Relaxed structures from a DFT study of these cases:
- bulk wurtzite Al0.67Sc0.33N; ordered alloy with zigzag chains of the rarer cation, stress-free
- bulk cubic perovskite SrNbO3; stress-free
- a shorted capacitor of wurtzite Al0.67Sc0.33N (0001) between NbO2-ended SrNbO3(001) electrodes; 8 cation planes thick, ordered alloy with zigzag chains of the rarer cation, cubic perovskite SrNbO3 strained to fit the film, abrupt single-domain model

They can include metastable forms, forms that only their symmetry keeps from distorting, and reference structures, such as a clean host or a free molecule. Many lattices were held, and may come from another functional. Learned potentials proposed many of the starting structures, and made any amorphous part.

A periodic stack of film and electrode (48 Al, 72 N, 20 Nb, 55 O, 24 Sc and 15 Sr atoms), relaxed in r2SCAN+rVV10 with its third lattice vector free:
234
Lattice="5.6364 0 0 -2.8182 14.7152 0 1.0818 -4.8976 33.7937" pbc="T T T"
N 1.975 9.845 0.024
N -0.841 14.675 0.019
Al 2.803 1.611 0.18
Al 2.8 8.192 0.177
N 2.6 4.902 1.838
N 2.981 11.728 1.805
N 0.163 12.793 1.803
N 0.027 3.242 1.87
N 0.026 6.561 1.872
N 2.797 1.812 2.036
N 2.794 7.993 2.037
Sc 1.919 -0.084 2.244
N 5.446 0.035 2.175
N -0.193 9.771 2.183
Sc 1.918 9.891 2.243
Al 4.638 1.728 2.393
Sc 4.627 4.9 2.447
Al -1 8.076 2.39
Al 1.785 3.286 2.468
Al 1.785 6.518 2.469
Al -0.945 11.474 2.459
Al 1.874 13.051 2.459
N 4.58 1.832 4.319
N -1.062 7.972 4.321
N -1.063 11.607 4.337
N 1.756 12.921 4.337
N 1.738 3.197 4.355
N 1.735 6.608 4.358
N 1.999 0.001 4.589
N -0.893 4.899 4.619
N 1.994 9.813 4.592
Sc 5.534 0.026 4.692
Sc -0.108 9.783 4.681
Al 2.794 1.707 4.847
Al 2.786 8.103 4.842
Al -0.035 3.235 4.939
Al -0.041 6.565 4.936
Al 2.805 11.498 4.917
Al -0.013 13.03 4.918
Sc 2.687 4.901 4.981
N 2.876 1.817 6.767
N 0.061 3.128 6.825
N 0.049 6.67 6.821
N 2.862 8.002 6.762
N 2.883 11.605 6.8
N 0.065 12.922 6.801
N 5.452 0.015 6.991
N -0.19 9.798 6.994
N 2.632 4.904 7.131
Sc 1.901 9.811 7.145
Sc 1.912 0.009 7.153
Sc -0.895 4.894 7.298
Al -1.005 8.128 7.331
Al -0.979 11.485 7.347
Al 1.841 13.047 7.347
Al 4.64 1.681 7.353
Al 1.826 3.198 7.41
Al 1.818 6.608 7.392
N -1.088 8.021 9.223
N -1.054 11.592 9.246
N 1.767 12.941 9.239
N 4.565 1.787 9.25
N 1.745 3.107 9.293
N 1.732 6.704 9.264
N 2.005 0.001 9.428
N -0.841 4.89 9.52
N 1.979 9.828 9.462
Sc 5.559 0.003 9.65
Sc -0.11 9.803 9.645
Sc 2.686 4.911 9.681
Al 2.799 1.663 9.825
Al -0.029 3.197 9.849
Al -0.045 6.6 9.802
Al 2.782 8.146 9.787
Al 2.802 11.506 9.794
Al -0.011 13.043 9.788
N 2.879 1.775 11.718
N 0.06 3.094 11.748
N 0.03 6.695 11.673
N 2.852 8.036 11.663
N 2.885 11.621 11.705
N 0.069 12.933 11.685
N 5.484 0 11.877
N 2.603 4.928 11.974
N -0.207 9.788 11.952
Sc 4.738 4.903 12.085
Sc 1.92 9.827 12.073
Sc 1.919 -0.012 12.159
Al 4.656 -1.649 12.257
Al 4.651 1.639 12.278
Al 1.839 3.201 12.295
Al 1.783 6.65 12.255
Al -1.036 8.085 12.257
Al -0.977 11.511 12.258
N 1.682 6.815 14.147
N -1.137 7.914 14.147
N 4.578 -1.729 14.154
N 4.575 1.723 14.168
N 1.777 3.105 14.221
N -1.04 11.616 14.175
N -0.814 4.878 14.306
N 2.003 9.849 14.301
N 2.038 -0.007 14.413
Sc 2.708 5.008 14.381
Sc -0.113 9.728 14.379
Al -0.05 3.197 14.633
Al 2.786 11.521 14.629
Sc 5.605 -0.004 14.68
Al 2.826 -1.675 14.781
Al 2.824 1.656 14.784
Al -0.043 6.536 14.766
Al 2.774 8.195 14.767
N 0.018 3.078 16.517
N 2.515 5.074 16.455
N -0.306 9.644 16.453
N 2.85 11.641 16.511
N 2.916 -1.938 16.721
N 2.904 1.924 16.724
Al 1.76 3.432 16.732
N 0.036 6.554 16.734
N 2.851 8.171 16.735
Al -1.062 11.267 16.808
N 5.494 0.004 16.887
Sc 4.489 4.736 16.914
Sc 1.665 9.992 16.91
Al 4.705 -1.688 17.14
Al 4.693 1.69 17.149
Al 1.876 6.646 17.148
Al -0.945 8.074 17.147
Sc 2.015 -0.012 17.394
O 4.541 -1.639 18.997
O 4.499 1.632 19.009
O 1.844 7.036 18.994
O -0.979 7.691 18.996
Nb 2.844 2.935 19.073
O 1.26 4.304 19.111
O 4.124 4.527 19.06
Nb 0.064 5.855 19.084
Nb 2.884 8.879 19.083
O 1.305 10.195 19.057
O -1.551 10.429 19.112
Nb 0.051 11.807 19.083
Nb 0.083 0.009 19.176
O 1.674 -1.325 19.29
O 1.637 1.354 19.284
Sr 0.025 3.003 21.049
Sr 5.674 -2.972 21.06
O 5.623 -0.015 21.149
O 2.801 3.127 21.134
O -0.085 5.805 21.116
Sr 2.814 5.803 21.081
Sr -0.004 8.926 21.083
O 2.722 8.919 21.112
O 0.004 11.602 21.142
Sr 2.79 0.018 21.256
O 1.416 7.317 23.017
O 4.235 7.409 23.005
Nb 2.793 -2.949 23.118
O 1.412 -1.457 23.071
O 4.214 -1.49 23.086
Nb 5.608 0.006 23.109
O 1.394 1.48 23.058
O 4.199 1.489 23.066
Nb 2.788 2.959 23.114
Nb -0.038 5.909 23.092
Nb 2.78 8.816 23.09
O 1.332 4.405 23.186
O 4.159 4.465 23.211
O -1.489 10.326 23.164
O 1.337 10.252 23.231
O 2.79 -2.851 25.096
O 5.605 0.018 25.091
O 2.798 2.848 25.095
Sr 2.784 5.889 25.135
O -0.049 6.06 25.085
O 2.791 8.666 25.084
Sr -0.035 8.835 25.136
Sr 5.6 -2.941 25.153
Sr 2.781 0.002 25.172
Sr -0.036 2.947 25.151
O 1.394 4.443 26.929
O -1.43 10.289 26.943
O 4.201 4.406 26.971
O 1.377 10.31 26.954
Nb 2.778 -2.938 27.124
O 1.388 -1.468 27.061
O 4.189 -1.464 27.114
Nb 5.6 0.005 27.11
O 1.372 1.49 27.076
O 4.176 1.461 27.132
Nb 2.779 2.945 27.122
Nb -0.029 5.895 27.105
Nb 2.788 8.828 27.107
O 4.174 7.344 27.177
O 1.358 7.378 27.169
O 5.649 -0.011 29.041
O 0.025 5.63 29.03
O 2.839 9.092 29.025
O 2.735 -3.048 29.099
O 2.731 3.066 29.107
Sr 2.827 0.001 29.187
Sr 2.722 5.774 29.227
Sr -0.097 8.955 29.231
Sr 5.605 -2.991 29.332
Sr -0.034 3.003 29.324
O 4.11 7.332 30.597
O 1.292 7.397 30.603
O 1.403 -1.493 30.798
O 1.396 1.497 30.799
O 4.237 -1.437 30.886
O 4.24 1.446 30.874
O 4.16 -4.432 30.959
Nb 5.684 0.007 31.05
O 4.16 4.443 30.977
Nb -0.102 5.955 31.082
Nb 2.717 8.768 31.086
Nb 2.818 -2.84 31.248
Nb 2.814 2.855 31.235
O 1.327 -4.511 31.274
O 1.327 4.521 31.273
N -0.033 6.614 32.979
N 2.787 8.11 32.979
N 2.772 -1.976 33.106
N 0.238 0.005 33.138
N 2.774 1.983 33.1
N 5.603 -3.115 33.502
Sc 3.721 0.006 33.514
N -0.031 3.125 33.512
Sc 6.664 -4.784 33.64
Sc 1.026 4.795 33.642
Al 3.833 6.619 33.744
Al 1.012 8.104 33.742
Al 0.992 -1.678 33.769
Al 0.996 1.688 33.768
